Relaxed crystal structures

Nb3N (Pnma), relaxed in r2SCAN:
{"group": "Pnma", "cell": {"a": 5.517, "b": 8.014, "c": 5.471}, "sites": [["Nb", "4c", 0.0722, 0.25, 0.1332], ["Nb", "8d", 0.1637, 0.0732, 0.6577], ["N", "4a", 0, 0, 0]]}

Nb2Fe3Cu (P63/mmc), relaxed in r2SCAN:
{"group": "P6_3/mmc", "cell": {"a": 4.817, "c": 8.047}, "sites": [["Nb", "4f", "1/3", "2/3", 0.06], ["Cu", "2a", 0, 0, 0], ["Fe", "6h", 0.8305, 0.661, 0.25]]}

Nb2Fe3Ru (P63/mmc), relaxed in r2SCAN:
{"group": "P6_3/mmc", "cell": {"a": 4.896, "c": 8.168}, "sites": [["Nb", "4f", "1/3", "2/3", 0.0579], ["Ru", "2a", 0, 0, 0], ["Fe", "6h", 0.8281, 0.6562, 0.25]]}

Nb4Fe7Ge (P-3m1), relaxed in r2SCAN:
{"group": "P-3m1", "cell": {"a": 4.864, "c": 8.063}, "sites": [["Nb", "2d", "1/3", "2/3", 0.0625], ["Nb", "2d", "1/3", "2/3", 0.4409], ["Ge", "1a", 0, 0, 0], ["Fe", "1b", 0, 0, 0.5], ["Fe", "6i", 0.8303, 0.1697, 0.2538]]}

NbFe2 (Fd-3m), relaxed in r2SCAN:
{"group": "Fd-3m", "origin": 2, "cell": {"a": 6.895}, "sites": [["Nb", "8a", 0.125, 0.125, 0.125], ["Fe", "16d", 0.5, 0.5, 0.5]]}

Nb8Fe15Ru (R-3m), relaxed in PBEsol:
{"group": "R-3m", "cell": {"a": 9.503, "c": 11.682}, "sites": [["Nb", "6c", 0, 0, 0.3765], ["Nb", "18h", 0.8322, 0.1678, 0.0418], ["Ru", "3a", 0, 0, 0], ["Fe", "9e", 0.5, 0, 0], ["Fe", "18h", 0.0842, 0.9158, 0.1714], ["Fe", "18g", 0.2495, 0, 0.5]]}

Nb8Fe15Ru (R-3m), relaxed in r2SCAN:
{"group": "R-3m", "cell": {"a": 9.759, "c": 12.068}, "sites": [["Nb", "6c", 0, 0, 0.3761], ["Nb", "18h", 0.8337, 0.1663, 0.0413], ["Ru", "3a", 0, 0, 0], ["Fe", "9e", 0.5, 0, 0], ["Fe", "18h", 0.0835, 0.9165, 0.1704], ["Fe", "18g", 0.2504, 0, 0.5]]}
